Relaxed structures: P-62m TaN(10-11) on Im-3m W(110)

3 cells of TaN(10-11) on 12 of W(110), with [1-210] along [1-13]; the film is strained by +1.5% and +0.0% in the plane and −0.3% along its normal. The learned potential PET-MAD placed the film on the substrate, for up to three pairs of terminations. DFT then relaxed up to 6 Å on each side of the interface, with the rest of the substrate held and the rest of the film rigid, and the same atoms of each slab alone.

The interface (45 N, 45 Ta and 72 W atoms), relaxed in r2SCAN+rVV10:
162
Lattice="0.9119 5.1584 0 -15.502 5.1584 0 0 0 38.4" pbc="T T F"
W -1.823 1.292 7.075
W -10.942 3.872 7.075
W -8.206 3.872 7.075
W -5.47 3.872 7.075
W -2.735 3.872 7.075
W 0.001 3.872 7.075
W -14.589 6.451 7.075
W -11.854 6.451 7.075
W -9.118 6.451 7.075
W -6.382 6.451 7.075
W -3.647 6.451 7.075
W -12.765 9.03 7.075
W 0.001 0.001 9.226
W -6.382 2.581 9.226
W -3.646 2.581 9.226
W -0.911 2.581 9.226
W -12.765 5.16 9.226
W -10.03 5.16 9.226
W -7.294 5.16 9.226
W -4.558 5.16 9.226
W -1.822 5.16 9.226
W -13.677 7.739 9.226
W -10.941 7.739 9.226
W -8.206 7.739 9.226
W -1.824 1.29 11.454
W -10.943 3.869 11.454
W -8.207 3.869 11.454
W -5.471 3.869 11.454
W -2.736 3.869 11.454
W 0 3.869 11.454
W -14.59 6.448 11.454
W -11.854 6.448 11.454
W -9.119 6.448 11.454
W -6.383 6.448 11.454
W -3.647 6.448 11.454
W -12.766 9.027 11.454
W -0.014 0.007 13.68
W -6.381 2.565 13.699
W -3.652 2.58 13.714
W -0.921 2.584 13.696
W -7.293 5.145 13.696
W -12.765 5.161 13.661
W -10.019 5.158 13.677
W -4.562 5.151 13.704
W -1.829 5.159 13.699
W -13.688 7.744 13.663
W -10.931 7.735 13.665
W -8.204 7.729 13.692
W -12.759 9.056 15.844
W -8.229 3.818 15.932
W -10.934 3.878 15.883
W -5.494 3.856 15.938
W -0.003 3.881 15.935
W -11.868 6.449 15.859
W -9.11 6.421 15.931
W -6.404 6.423 15.937
W -14.579 6.483 15.883
W -1.82 1.306 15.955
W -2.735 3.857 15.969
W -3.636 6.436 15.964
W -10.955 7.745 17.914
W -15.41 5.262 18.021
W -6.432 2.471 18.15
W -4.566 5.135 18.144
W -13.619 7.862 18.051
W -3.686 2.595 18.191
W -10.095 5.087 18.16
W -7.346 5.079 18.169
W -1.812 5.162 18.196
W -0.848 2.604 18.294
W -12.746 5.201 18.253
W -8.308 7.662 18.31
N -12.146 8.498 19.615
N -2.511 1.615 19.712
N -7.293 5.027 20.124
Ta -5.711 3.763 20.395
Ta -0.079 5.421 20.43
Ta -10.669 7.036 20.387
Ta -9.033 4.275 20.693
Ta -3.311 5.954 20.663
N -8.516 7.429 20.665
Ta -13.935 7.581 20.682
N -14.321 5.612 20.8
N -3.647 3.968 20.882
Ta -1.802 3.09 21.123
Ta -12.427 4.754 21.134
Ta -6.573 6.594 21.094
N -5.465 2.071 21.709
N 0.27 3.727 21.674
N -10.349 5.445 21.73
N -1.001 1.366 22.249
N -10.707 8.205 22.221
N -5.839 4.827 22.293
Ta -9.071 6.919 22.749
Ta -4.209 3.488 22.812
Ta -14.878 5.169 22.781
N -2.082 3.721 23.202
Ta -7.471 4.022 23.205
N -12.74 5.417 23.182
Ta -1.723 5.729 23.18
N -6.943 7.175 23.162
Ta -12.356 7.429 23.155
Ta -0.154 2.812 23.564
Ta -10.789 4.526 23.571
Ta -5.009 6.274 23.581
N -3.924 1.814 24.143
N -8.791 5.257 24.131
N -13.654 8.67 24.124
N -4.279 4.541 24.681
N -14.925 6.245 24.663
N -9.146 7.963 24.654
Ta -2.643 3.215 25.211
Ta -13.292 4.929 25.203
Ta -7.512 6.656 25.196
N -0.534 3.463 25.608
Ta -5.919 3.746 25.599
N -11.173 5.182 25.608
Ta -0.144 5.465 25.599
N -5.398 6.902 25.608
Ta -10.783 7.185 25.599
Ta -9.216 4.285 26.013
Ta -3.441 6.005 26.013
Ta -14.08 7.724 26.013
N -2.345 1.548 26.553
N -7.209 4.986 26.553
N -12.072 8.425 26.553
N -2.721 4.27 27.094
N -13.36 5.989 27.094
N -7.585 7.708 27.094
Ta -1.08 2.967 27.649
Ta -11.719 4.686 27.649
Ta -5.943 6.406 27.649
Ta -4.332 3.473 28.048
N -9.591 4.91 28.045
Ta -14.971 5.192 28.048
N -3.816 6.63 28.045
Ta -9.196 6.912 28.048
N -14.454 8.349 28.045
Ta -7.649 4.02 28.44
Ta -1.874 5.74 28.44
Ta -12.513 7.459 28.44
N -0.793 1.294 28.96
N -5.656 4.733 28.96
N -10.52 8.172 28.96
N -1.185 3.984 29.561
N -11.823 5.703 29.561
N -6.048 7.423 29.561
Ta -10.031 4.435 30.08
Ta -4.255 6.154 30.08
Ta -14.894 7.874 30.08
Ta -2.911 3.243 30.44
Ta -13.55 4.962 30.44
Ta -7.775 6.681 30.44
N -3.077 1.249 30.543
N -7.94 4.688 30.543
N -12.803 8.127 30.543
Ta -5.981 3.801 30.724
Ta -0.206 5.52 30.724
Ta -10.845 7.24 30.724
N -4.205 4.46 31.323
N -14.844 6.179 31.323
N -9.068 7.899 31.323

The strained slab of P-62m TaN(10-11) alone (45 N and 45 Ta atoms), relaxed in r2SCAN+rVV10:
90
Lattice="0.9119 5.1584 0 -15.502 5.1584 0 0 0 25.6" pbc="T T F"
N -2.481 1.542 7.111
N -7.344 4.981 7.111
N -12.208 8.42 7.111
Ta -5.893 3.771 7.661
Ta -0.118 5.49 7.661
Ta -10.756 7.21 7.661
N -3.712 4.003 7.928
N -14.351 5.722 7.928
N -8.575 7.442 7.928
Ta -8.969 4.232 7.987
Ta -3.194 5.952 7.986
Ta -13.832 7.671 7.987
Ta -1.808 3.111 8.305
Ta -12.446 4.831 8.305
Ta -6.671 6.55 8.305
N -5.478 2.04 8.897
N 0.297 3.759 8.897
N -10.341 5.479 8.897
N -1.011 1.336 9.447
N -5.874 4.775 9.447
N -10.738 8.214 9.447
Ta -4.23 3.464 9.963
Ta -14.868 5.183 9.963
Ta -9.093 6.903 9.963
N -2.097 3.689 10.373
Ta -7.516 3.982 10.384
N -12.736 5.409 10.373
Ta -1.74 5.701 10.384
N -6.961 7.128 10.373
Ta -12.379 7.421 10.384
Ta -0.162 2.811 10.763
Ta -10.801 4.531 10.763
Ta -5.025 6.25 10.763
N -3.947 1.804 11.333
N -8.81 5.243 11.333
N -13.673 8.682 11.333
N -4.3 4.519 11.856
N -14.938 6.239 11.856
N -9.163 7.958 11.856
Ta -2.662 3.202 12.396
Ta -13.301 4.921 12.396
Ta -7.526 6.641 12.396
N -0.545 3.45 12.804
Ta -5.93 3.732 12.794
N -11.184 5.169 12.804
Ta -0.155 5.452 12.794
N -5.409 6.888 12.804
Ta -10.793 7.171 12.794
Ta -9.227 4.272 13.209
Ta -3.452 5.992 13.209
Ta -14.09 7.711 13.209
N -2.356 1.534 13.749
N -7.22 4.973 13.749
N -12.083 8.412 13.749
N -2.732 4.256 14.29
N -13.371 5.976 14.29
N -7.595 7.695 14.29
Ta -1.091 2.954 14.845
Ta -11.73 4.673 14.845
Ta -5.954 6.393 14.845
Ta -4.343 3.46 15.244
N -9.602 4.897 15.241
Ta -14.982 5.179 15.244
N -3.827 6.617 15.241
Ta -9.207 6.898 15.244
N -14.465 8.336 15.241
Ta -7.66 4.007 15.636
Ta -1.885 5.727 15.636
Ta -12.524 7.446 15.636
N -0.804 1.281 16.156
N -5.667 4.72 16.156
N -10.53 8.158 16.156
N -1.195 3.971 16.756
N -11.834 5.69 16.756
N -6.059 7.41 16.756
Ta -10.041 4.422 17.276
Ta -4.266 6.141 17.276
Ta -14.905 7.861 17.276
Ta -2.922 3.229 17.635
Ta -13.561 4.949 17.635
Ta -7.785 6.668 17.635
N -3.087 1.236 17.738
N -7.951 4.675 17.738
N -12.814 8.114 17.738
Ta -5.992 3.788 17.92
Ta -0.217 5.507 17.92
Ta -10.856 7.227 17.92
N -4.216 4.447 18.519
N -14.855 6.166 18.519
N -9.079 7.886 18.519
